Relaxed structures: Fm-3m BaSe(100) on P21/m Zn3Mo2O9(001)

5 cells of BaSe(100) on 2 of Zn3Mo2O9(001), with [031] along [1-10]; the film is strained by +4.5% and −4.0% in the plane and +0.1% along its normal. The learned potential PET-MAD placed the film on the substrate, for up to three pairs of terminations. DFT then relaxed up to 6 Å on each side of the interface, with the rest of the substrate held and the rest of the film rigid, and the same atoms of each slab alone.

The interface (30 Ba, 24 Mo, 108 O, 30 Se and 36 Zn atoms), relaxed in r2SCAN+rVV10:
228
Lattice="7.0909 7.7214 0 -7.0909 7.7214 0 0 0 53.76" pbc="T T F"
O -1.772 7.924 7.116
O 5.319 7.924 7.116
O 0.253 2.396 7.468
O -3.299 5.528 7.467
O -0.247 5.529 7.47
O 3.792 5.528 7.467
O -3.799 10.116 7.461
O 0.253 10.117 7.468
O 3.292 10.116 7.461
O -0.247 13.25 7.47
Zn -1.775 2.044 7.647
Zn -1.775 9.766 7.647
O -5.32 7.71 7.696
O 1.771 7.71 7.696
Zn -5.32 5.798 7.808
Zn 1.771 5.798 7.808
Mo -1.773 6.35 7.911
Mo 5.317 6.35 7.911
Mo -5.318 9.425 8.103
Mo 1.773 9.425 8.103
O -1.781 2.271 9.539
O -1.781 9.992 9.539
O 1.778 5.024 9.566
O 1.778 12.745 9.566
O -1.776 6.626 9.651
O 5.315 6.626 9.651
O -5.315 9.541 9.862
O 1.776 9.54 9.862
Mo -1.772 2.496 11.268
Mo 1.774 5.426 11.278
Mo -1.772 10.218 11.268
Mo 1.774 13.148 11.278
Zn -1.773 6.159 11.546
Zn 5.318 6.159 11.546
O -1.766 4.222 11.567
O -1.766 11.943 11.567
O -3.886 6.393 11.693
O 0.344 6.393 11.691
O 3.205 6.393 11.693
O 0.344 14.114 11.691
Zn 1.773 1.985 11.811
Zn 1.773 9.707 11.811
O -0.33 1.722 11.955
O -3.213 9.448 11.964
O -0.33 9.443 11.955
O 3.878 9.448 11.964
O 1.773 3.917 12.178
O 1.773 11.638 12.178
O -1.773 7.024 13.31
O 5.318 7.024 13.31
Zn 0 0.067 13.357
Zn -3.545 7.788 13.357
Zn 0 7.788 13.357
Zn 3.545 7.788 13.357
O -5.318 8.552 13.403
O 1.773 8.552 13.403
O -1.773 3.938 14.535
O -1.773 11.659 14.535
O -3.886 6.18 14.838
O 0.341 6.18 14.838
O 3.205 6.18 14.838
O 0.341 13.901 14.838
Zn -1.773 5.861 14.878
Zn 5.318 5.861 14.878
O -0.34 1.468 15.003
O -3.205 9.19 15.003
O -0.34 9.19 15.003
O 3.886 9.19 15.003
Zn -5.318 9.488 15.113
Zn 1.773 9.488 15.113
O 1.773 3.695 15.287
O 1.773 11.416 15.287
Mo -1.773 2.427 15.443
Mo -1.773 10.148 15.443
Mo 1.773 5.429 15.58
Mo 1.773 13.15 15.58
O -1.773 5.999 16.814
O 5.318 5.999 16.814
O -5.318 8.886 16.97
O 1.773 8.886 16.97
O -1.773 2.796 17.162
O -1.773 10.517 17.162
O 1.773 5.683 17.318
O 1.773 13.404 17.318
Mo -1.773 6.253 18.552
Mo 5.318 6.253 18.552
Mo -5.318 9.255 18.688
Mo 1.773 9.255 18.688
O -1.773 7.987 18.845
O 5.318 7.987 18.845
Zn -1.773 2.194 19.019
Zn -1.773 9.915 19.019
O 0.34 2.492 19.129
O -3.886 10.214 19.129
O 0.34 10.214 19.129
O 3.205 10.214 19.129
O -3.205 5.502 19.294
O -0.341 5.502 19.294
O 3.886 5.502 19.294
Zn -5.318 5.821 19.254
Zn 1.773 5.821 19.254
O -0.341 13.223 19.294
O -5.318 7.744 19.597
O 1.773 7.744 19.597
O -1.773 3.13 20.729
O -1.773 10.852 20.729
Zn -3.545 3.894 20.775
Zn 0 3.894 20.775
Zn 3.545 3.894 20.775
O 1.773 4.658 20.821
Zn 0 11.615 20.775
O 1.773 12.379 20.821
O -1.773 7.765 21.953
O 5.318 7.765 21.953
Zn -1.773 1.967 22.296
O 0.341 2.286 22.256
Zn -1.773 9.688 22.296
O -3.886 10.008 22.256
O 0.341 10.008 22.256
O 3.205 10.008 22.256
O -3.205 5.296 22.422
O -0.34 5.296 22.422
O 3.886 5.296 22.422
O -0.34 13.017 22.422
Zn 1.773 5.594 22.531
Zn 1.773 13.316 22.531
O -5.318 7.522 22.705
O 1.773 7.522 22.705
Mo -1.773 6.254 22.862
Mo 5.318 6.254 22.862
Mo -5.318 9.256 22.999
Mo 1.773 9.256 22.999
O -1.707 10.621 24.042
O 1.699 12.282 24.223
O -1.731 1.953 24.294
O 1.723 5.141 24.434
O -1.635 6.644 24.569
O 5.278 6.627 24.573
O 1.636 1.798 24.724
O 1.845 9.452 24.732
Mo -1.831 10.439 25.783
Mo 1.822 12.795 25.898
Mo -1.877 2.439 25.977
O -2.172 4.167 25.993
O -3.922 6.203 26.043
O -3.202 9.401 26.147
Mo 1.86 5.301 26.176
O 0.375 13.715 26.343
Zn 5.293 6.224 26.429
O -0.403 9.604 26.421
Zn -1.599 5.957 26.48
Zn 1.753 9.494 26.609
O -1.971 11.983 26.642
Zn 1.545 1.949 26.719
O 3.161 6.431 26.671
O 3.874 9.33 26.83
O -0.415 2.143 26.922
O 2.235 3.743 26.86
O 0.335 5.793 26.923
O 1.94 11.447 27.049
Zn -3.576 7.773 27.149
O -1.898 7.263 27.849
O -5.257 8.208 27.905
O 5.523 7.167 28.042
O 1.495 8.444 28.137
Zn 3.512 7.786 28.169
Zn -0.464 8.529 28.174
Zn 0.369 14.671 28.174
Ba -2.249 12.498 29.927
Ba -0.763 1.647 30.03
Ba 2.073 10.661 29.96
Ba 0.576 6.093 30.062
Se 2.04 3.201 30.232
Se -2.223 4.529 30.156
Ba -3.636 7.72 30.251
Se -0.947 9.508 30.295
Se 0.75 13.665 30.291
Se 3.482 7.693 30.523
Se -0.774 1.523 33.414
Ba 2.041 3.128 33.438
Ba -2.219 4.593 33.416
Se 0.588 6.211 33.415
Se 2.033 10.795 33.431
Se -2.21 12.374 33.421
Se -3.634 7.718 33.479
Ba -0.799 9.299 33.506
Ba 0.614 13.879 33.503
Ba 3.458 7.723 33.59
Ba -0.799 1.547 36.769
Se 2.037 3.092 36.769
Se -2.217 4.636 36.769
Ba 0.619 6.18 36.769
Ba -3.635 7.725 36.769
Se 3.455 7.724 36.769
Se -0.799 9.269 36.769
Ba 2.037 10.813 36.769
Ba -2.217 12.357 36.769
Se 0.619 13.902 36.769
Se -0.799 1.547 40.078
Ba 2.037 3.092 40.078
Ba -2.217 4.636 40.078
Se 0.619 6.18 40.078
Se -3.635 7.725 40.078
Ba 3.455 7.724 40.078
Ba -0.799 9.269 40.078
Se 2.037 10.813 40.078
Se -2.217 12.357 40.078
Ba 0.619 13.902 40.078
Ba -0.796 1.551 43.393
Se 2.042 3.096 43.388
Se -2.212 4.64 43.388
Ba 0.622 6.184 43.393
Ba -3.633 7.728 43.393
Se 3.46 7.729 43.388
Se -0.794 9.273 43.388
Ba 2.04 10.816 43.393
Ba -2.214 12.361 43.393
Se 0.624 13.906 43.388
Se -0.791 1.549 46.643
Ba 2.044 3.093 46.619
Ba -2.211 4.637 46.619
Se 0.628 6.182 46.643
Se -3.627 7.727 46.643
Ba 3.462 7.726 46.619
Ba -0.792 9.27 46.619
Se 2.046 10.815 46.643
Se -2.209 12.359 46.643
Ba 0.626 13.903 46.619

The strained slab of Fm-3m BaSe(100) alone (30 Ba and 30 Se atoms), relaxed in r2SCAN+rVV10:
60
Lattice="7.0909 7.7214 0 -7.0909 7.7214 0 0 0 30.24" pbc="T T F"
Ba -0.321 3.867 6.926
Ba -4.576 5.412 6.926
Se 2.516 5.414 6.901
Se -1.738 6.958 6.901
Ba 5.351 6.956 6.926
Se -5.993 8.502 6.901
Ba 1.097 8.5 6.926
Ba -3.158 10.044 6.926
Se 3.934 10.046 6.901
Se -0.32 11.591 6.901
Ba 2.509 5.414 10.15
Ba -1.745 6.958 10.15
Ba -6 8.502 10.15
Ba 3.928 10.046 10.15
Ba -0.327 11.591 10.15
Se -0.326 3.871 10.155
Se -4.58 5.416 10.155
Se 5.347 6.96 10.155
Se 1.092 8.504 10.155
Se -3.162 10.048 10.155
Ba -0.328 3.867 13.465
Ba -4.582 5.411 13.465
Se 2.508 5.411 13.465
Se -1.746 6.956 13.465
Ba 5.345 6.956 13.465
Se -6.001 8.5 13.465
Ba 1.09 8.5 13.465
Ba -3.164 10.044 13.465
Se 3.926 10.044 13.465
Se -0.328 11.589 13.465
Se -0.328 3.867 16.774
Se -4.582 5.411 16.774
Ba 2.508 5.411 16.774
Ba -1.746 6.956 16.774
Se 5.345 6.956 16.774
Ba -6.001 8.5 16.774
Se 1.09 8.5 16.774
Se -3.164 10.044 16.774
Ba 3.926 10.044 16.774
Ba -0.328 11.589 16.774
Ba -0.325 3.871 20.089
Ba -4.58 5.415 20.089
Se 2.513 5.416 20.084
Se -1.741 6.96 20.084
Ba 5.348 6.959 20.089
Se -5.996 8.504 20.084
Ba 1.093 8.504 20.089
Ba -3.162 10.048 20.089
Se 3.931 10.049 20.084
Se -0.323 11.593 20.084
Se -0.32 3.869 23.339
Se -4.574 5.414 23.339
Ba 2.515 5.413 23.315
Ba -1.74 6.957 23.315
Se 5.353 6.958 23.339
Ba -5.994 8.501 23.315
Se 1.099 8.502 23.339
Se -3.156 10.046 23.339
Ba 3.933 10.046 23.315
Ba -0.321 11.59 23.315

The interface (30 Ba, 24 Mo, 108 O, 30 Se and 36 Zn atoms), relaxed in r2SCAN+rVV10:
228
Lattice="7.0909 7.7214 0 -7.0909 7.7214 0 0 0 53.76" pbc="T T F"
O -1.775 3.381 7.012
O -1.775 11.102 7.012
O 1.771 4.559 7.087
O 1.771 12.28 7.087
Zn -3.547 3.959 7.168
Zn -0.001 3.959 7.17
Zn 3.543 3.959 7.168
Zn -0.001 11.681 7.17
O -1.779 7.882 8.138
O 5.312 7.882 8.138
Zn -1.775 2.074 8.442
O 0.332 2.291 8.441
Zn -1.775 9.796 8.442
O -3.879 10.012 8.443
O 0.332 10.013 8.441
O 3.212 10.012 8.443
O -0.333 5.463 8.648
O -0.333 13.184 8.648
O -3.216 5.458 8.654
O 3.875 5.458 8.654
Zn 1.77 5.648 8.69
Zn 1.77 13.369 8.69
O -5.319 7.57 8.845
O 1.772 7.57 8.845
Mo -1.776 6.405 9.081
Mo 5.315 6.405 9.081
Mo -5.319 9.286 9.183
Mo 1.772 9.286 9.183
O -1.774 2.199 10.409
O -1.774 9.92 10.409
O 1.773 5.049 10.57
O 1.773 12.77 10.57
O -1.774 6.799 10.791
O 5.317 6.798 10.791
O -5.32 9.523 10.917
O 1.771 9.523 10.917
Mo -1.773 2.426 12.143
Mo -1.773 10.147 12.143
Mo 1.773 5.428 12.28
Mo 1.773 13.149 12.28
O -1.773 4.16 12.437
O -1.773 11.881 12.437
Zn -1.773 6.088 12.611
Zn 5.318 6.088 12.611
O -3.886 6.386 12.72
O 0.34 6.386 12.72
O 3.205 6.386 12.72
O 0.34 14.108 12.72
Zn 1.773 1.994 12.846
Zn 1.773 9.715 12.846
O -0.341 1.674 12.886
O -3.205 9.396 12.886
O -0.341 9.396 12.886
O 3.886 9.396 12.886
O 1.773 3.917 13.189
O 1.773 11.638 13.189
O -1.773 7.024 14.321
O 5.318 7.024 14.321
Zn 0 0.067 14.367
Zn -3.545 7.788 14.367
Zn 0 7.788 14.367
Zn 3.545 7.788 14.367
O -5.318 8.552 14.413
O 1.773 8.552 14.413
O -1.773 3.938 15.545
O -1.773 11.659 15.545
O -3.886 6.18 15.848
O 0.341 6.18 15.848
O 3.205 6.18 15.848
O 0.341 13.901 15.848
Zn -1.773 5.861 15.888
Zn 5.318 5.861 15.888
O -0.34 1.468 16.013
O -3.205 9.19 16.013
O -0.34 9.19 16.013
O 3.886 9.19 16.013
Zn -5.318 9.488 16.123
Zn 1.773 9.488 16.123
O 1.773 3.695 16.297
O 1.773 11.416 16.297
Mo -1.773 2.427 16.454
Mo -1.773 10.148 16.454
Mo 1.773 5.429 16.591
Mo 1.773 13.15 16.591
O -1.773 5.999 17.824
O 5.318 5.999 17.824
O -5.318 8.886 17.981
O 1.773 8.886 17.981
O -1.773 2.796 18.172
O -1.773 10.517 18.172
O 1.773 5.683 18.328
O 1.773 13.404 18.328
Mo -1.773 6.253 19.562
Mo 5.318 6.253 19.562
Mo -5.318 9.255 19.699
Mo 1.773 9.255 19.699
O -1.773 7.987 19.856
O 5.318 7.987 19.856
Zn -1.773 2.194 20.029
Zn -1.773 9.915 20.029
O 0.34 2.492 20.139
O -3.886 10.214 20.139
O 0.34 10.214 20.139
O 3.205 10.214 20.139
O -3.205 5.502 20.304
O -0.341 5.502 20.304
O 3.886 5.502 20.304
Zn -5.318 5.821 20.264
Zn 1.773 5.821 20.264
O -0.341 13.223 20.304
O -5.318 7.744 20.607
O 1.773 7.744 20.607
O -1.773 3.13 21.739
O -1.773 10.852 21.739
Zn -3.545 3.894 21.785
Zn 0 3.894 21.785
Zn 3.545 3.894 21.785
O 1.773 4.658 21.832
Zn 0 11.615 21.785
O 1.773 12.379 21.832
O 0.411 9.819 22.918
O -1.773 7.765 22.964
O 5.318 7.765 22.964
O 0.445 2.316 23.247
O 3.252 9.858 23.163
Zn -1.704 1.966 23.285
Zn -1.748 9.669 23.293
O -0.381 12.992 23.349
O 3.831 5.324 23.436
Zn 1.792 13.446 23.438
O -3.196 5.306 23.473
O -0.336 5.34 23.472
O -5.13 7.65 23.47
Zn 1.753 5.563 23.628
O -3.758 10.142 23.564
Mo 5.301 6.246 23.81
Mo -1.773 6.276 23.93
Mo 1.76 9.26 23.91
O 1.772 7.491 24.082
Mo -5.251 9.291 24.068
O -1.572 2.494 25.137
O -1.246 9.335 25.172
O 1.441 13.367 25.332
O 1.833 4.579 25.403
O 1.592 10.103 25.443
O 5.351 6.717 25.5
O -1.785 6.526 25.685
O -5.473 9.204 25.809
O -0.68 11.73 26.512
Mo -1.002 10.002 26.777
Mo -1.843 2.425 26.868
Zn -1.724 13.259 27.018
Mo 1.94 4.837 27.138
O 3.7 9.326 27.12
Mo 1.392 13.541 27.063
Zn 2.036 10.196 27.381
O -1.74 4.081 27.531
O 3.573 5.488 27.483
O 0.616 5.929 27.535
O -4.65 7.126 27.55
Zn -1.417 6.107 27.569
O -2.499 9.838 27.631
O -0.614 1.461 27.674
O 0.356 9.255 27.736
Zn -5.702 8.955 27.828
O 2.072 12.072 27.834
O -0.159 14.029 27.854
O 1.681 3.286 27.986
Se -1.827 6.853 29.8
Ba -0.315 3.787 30.066
Ba 5.327 7.022 30.148
Ba -3.241 10.316 30.144
Ba 0.989 8.441 30.259
Se -5.888 8.492 30.281
Se 3.824 10.013 30.325
Ba -4.605 5.287 30.374
Se -0.408 11.634 30.366
Se 2.417 5.523 30.477
Se -0.374 3.872 33.479
Ba -1.765 6.937 33.538
Se 5.342 6.98 33.508
Ba -6.023 8.527 33.548
Se -3.174 9.994 33.514
Ba 3.897 10.012 33.545
Ba -0.375 11.595 33.549
Se -4.595 5.428 33.585
Ba 2.489 5.411 33.584
Se 1.021 8.494 33.56
Ba -0.357 3.865 36.843
Ba -4.611 5.41 36.843
Se 2.48 5.41 36.843
Se -1.775 6.954 36.843
Ba 5.316 6.954 36.843
Se -6.029 8.498 36.843
Ba 1.062 8.498 36.843
Ba -3.193 10.043 36.843
Se 3.898 10.043 36.843
Se -0.357 11.587 36.843
Se -0.357 3.865 40.152
Se -4.611 5.41 40.152
Ba 2.48 5.41 40.152
Ba -1.775 6.954 40.152
Se 5.316 6.954 40.152
Ba -6.029 8.498 40.152
Se 1.062 8.498 40.152
Se -3.193 10.043 40.152
Ba 3.898 10.043 40.152
Ba -0.357 11.587 40.152
Ba -0.354 3.869 43.468
Ba -4.608 5.413 43.468
Se 2.485 5.414 43.463
Se -1.77 6.958 43.463
Ba 5.319 6.957 43.468
Se -6.024 8.503 43.463
Ba 1.064 8.502 43.468
Ba -3.19 10.046 43.468
Se 3.903 10.047 43.463
Se -0.352 11.591 43.463
Se -0.348 3.867 46.718
Se -4.603 5.412 46.718
Ba 2.486 5.411 46.693
Ba -1.768 6.955 46.693
Se 5.325 6.956 46.718
Ba -6.023 8.499 46.693
Se 1.07 8.5 46.718
Se -3.184 10.045 46.718
Ba 3.905 10.044 46.693
Ba -0.35 11.588 46.693

The interface (30 Ba, 24 Mo, 108 O, 30 Se and 36 Zn atoms), relaxed in r2SCAN+rVV10:
228
Lattice="7.0909 7.7214 0 -7.0909 7.7214 0 0 0 56" pbc="T T F"
O 1.774 5.267 7.227
O 1.774 12.989 7.227
O -1.781 9.526 7.288
O 5.31 9.526 7.288
O -1.771 4.227 8.73
O -1.771 11.948 8.73
Mo -1.774 2.444 8.846
Mo -1.774 10.166 8.846
Mo 1.773 5.644 8.865
Mo 1.773 13.365 8.865
O -3.783 6.542 9.272
O 0.24 6.542 9.271
O 3.308 6.542 9.272
O 0.24 14.264 9.271
Zn -1.774 5.953 9.441
Zn 5.317 5.953 9.441
O -0.256 1.854 9.662
O -3.289 9.577 9.668
O -0.256 9.576 9.662
O 3.802 9.577 9.668
O 1.773 4.128 9.802
O 1.773 11.849 9.802
Zn 1.772 2.271 9.906
Zn 1.772 9.992 9.906
Zn -0.015 0.112 10.971
O -1.773 7.033 11.036
O 5.318 7.033 11.036
Zn -3.534 7.827 10.973
Zn -0.015 7.834 10.971
Zn 3.556 7.827 10.973
O -5.317 8.544 11.165
O 1.773 8.544 11.165
O -1.775 3.938 12.234
O -1.775 11.659 12.234
O -3.89 6.163 12.54
O 0.345 6.164 12.541
O 3.201 6.163 12.54
O 0.345 13.886 12.541
Zn -1.774 5.869 12.601
Zn 5.317 5.869 12.601
O -0.343 1.477 12.721
O -3.202 9.194 12.726
O -0.343 9.199 12.721
O 3.889 9.194 12.726
Zn -5.318 9.476 12.866
Zn 1.773 9.476 12.866
O 1.773 3.695 12.999
O 1.773 11.416 12.999
Mo -1.773 2.427 13.156
Mo -1.773 10.148 13.156
Mo 1.773 5.429 13.293
Mo 1.773 13.15 13.293
O -1.773 5.999 14.526
O 5.318 5.999 14.526
O -5.318 8.886 14.683
O 1.773 8.886 14.683
O -1.773 2.796 14.874
O -1.773 10.517 14.874
O 1.773 5.683 15.031
O 1.773 13.404 15.031
Mo -1.773 6.253 16.264
Mo 5.318 6.253 16.264
Mo -5.318 9.255 16.401
Mo 1.773 9.255 16.401
O -1.773 7.987 16.558
O 5.318 7.987 16.558
Zn -1.773 2.194 16.732
Zn -1.773 9.915 16.732
O 0.34 2.492 16.841
O -3.886 10.214 16.841
O 0.34 10.214 16.841
O 3.205 10.214 16.841
O -3.205 5.502 17.006
O -0.341 5.502 17.006
O 3.886 5.502 17.006
Zn -5.318 5.821 16.967
Zn 1.773 5.821 16.967
O -0.341 13.223 17.006
O -5.318 7.744 17.309
O 1.773 7.744 17.309
O -1.773 3.13 18.442
O -1.773 10.852 18.442
Zn -3.545 3.894 18.488
Zn 0 3.894 18.488
Zn 3.545 3.894 18.488
O 1.773 4.658 18.534
Zn 0 11.615 18.488
O 1.773 12.379 18.534
O -1.773 7.765 19.666
O 5.318 7.765 19.666
Zn -1.773 1.967 20.009
O 0.341 2.286 19.969
Zn -1.773 9.688 20.009
O -3.886 10.008 19.969
O 0.341 10.008 19.969
O 3.205 10.008 19.969
O -3.205 5.296 20.134
O -0.34 5.296 20.134
O 3.886 5.296 20.134
O -0.34 13.017 20.134
Zn 1.773 5.594 20.244
Zn 1.773 13.316 20.244
O -5.318 7.522 20.418
O 1.773 7.522 20.418
Mo -1.773 6.254 20.575
Mo 5.318 6.254 20.575
Mo -5.318 9.256 20.711
Mo 1.773 9.256 20.711
O -1.773 2.105 21.945
O -1.773 9.826 21.945
O 1.773 4.992 22.101
O 1.773 12.713 22.101
O -1.773 6.623 22.293
O 5.318 6.623 22.293
O -5.318 9.51 22.449
O 1.773 9.51 22.449
Mo -1.773 2.359 23.683
Mo -1.773 10.081 23.683
Mo 1.773 5.361 23.819
Mo 1.773 13.082 23.819
O -1.771 11.819 23.948
O -1.775 4.083 24.092
Zn -1.754 6.032 24.109
Zn 5.299 6.036 24.123
O -3.881 6.331 24.206
O 0.345 6.339 24.221
O 3.196 6.306 24.304
O 0.344 14.031 24.27
O -0.349 1.598 24.417
O -3.199 9.336 24.436
O -0.345 9.334 24.439
O 3.889 9.315 24.399
Zn -5.303 9.641 24.372
Zn 1.768 9.652 24.356
O 1.738 3.847 24.73
O 1.787 11.575 24.759
O 5.315 6.986 25.819
O -1.766 6.937 25.852
Zn -3.573 7.64 25.942
Zn 7.073 7.738 25.938
O -5.32 8.449 25.919
Zn 0.019 7.719 25.979
Zn 3.568 7.781 26.005
O 1.778 8.537 25.963
O -1.866 11.446 26.93
Zn -1.736 5.556 27.133
O -3.933 5.845 27.093
O 0.404 6.009 27.167
Zn -1.783 13.333 27.19
O 3.859 9.299 27.469
Zn -5.288 9.515 27.539
Zn 1.733 9.734 27.451
O 0.206 13.721 27.482
O -0.233 1.444 27.57
O 3.381 6.159 27.591
O -3.288 8.989 27.673
O -0.282 9.138 27.665
O 1.966 3.618 27.916
Mo -1.83 10.027 28.008
O -1.646 3.988 28.087
Mo 1.813 5.369 28.102
Mo 1.78 13.124 28.167
Mo -1.732 2.203 28.254
O 1.746 11.34 28.406
O -5 6.204 29.633
O -1.879 10.644 29.593
O 1.487 5.67 29.743
O 5.281 9.516 29.896
Se 1.624 2.304 32.14
Ba 0.234 5.423 32.237
Ba -4.077 6.934 32.221
Se -1.194 8.445 32.216
Ba -2.63 11.555 32.212
Se -2.655 3.935 32.291
Se 3.073 7.002 32.314
Ba 5.881 8.491 32.338
Ba 1.629 10.054 32.297
Se 0.157 13.104 32.276
Ba 1.622 2.324 35.508
Ba -2.639 3.886 35.536
Se 0.211 5.401 35.528
Ba 3.04 6.947 35.544
Se -4.072 6.967 35.52
Ba -1.224 8.484 35.51
Se 1.613 10.044 35.525
Se -2.637 11.566 35.511
Ba 0.191 13.128 35.534
Se 5.874 8.515 35.571
Se 1.616 2.322 38.833
Se -2.639 3.866 38.833
Ba 0.197 5.411 38.833
Ba -4.057 6.955 38.833
Se 3.034 6.955 38.833
Se -1.221 8.499 38.833
Ba 5.87 8.499 38.833
Ba 1.616 10.043 38.833
Ba -2.639 11.588 38.833
Se 0.197 13.132 38.833
Ba 1.616 2.322 42.142
Ba -2.639 3.866 42.142
Se 0.197 5.411 42.142
Se -4.057 6.955 42.142
Ba 3.034 6.955 42.142
Ba -1.221 8.499 42.142
Se 5.87 8.499 42.142
Se 1.616 10.043 42.142
Se -2.639 11.588 42.142
Ba 0.197 13.132 42.142
Se 1.621 2.326 45.453
Se -2.634 3.871 45.453
Ba 0.2 5.414 45.458
Ba -4.054 6.958 45.458
Se 3.039 6.959 45.453
Se -1.216 8.504 45.453
Ba 5.873 8.502 45.458
Ba 1.618 10.047 45.458
Ba -2.636 11.591 45.458
Se 0.202 13.136 45.453
Ba 1.622 2.323 48.683
Ba -2.632 3.867 48.683
Se 0.206 5.413 48.707
Se -4.049 6.957 48.707
Ba 3.04 6.956 48.683
Ba -1.214 8.5 48.683
Se 5.879 8.501 48.707
Se 1.624 10.046 48.707
Se -2.631 11.59 48.707
Ba 0.204 13.133 48.683
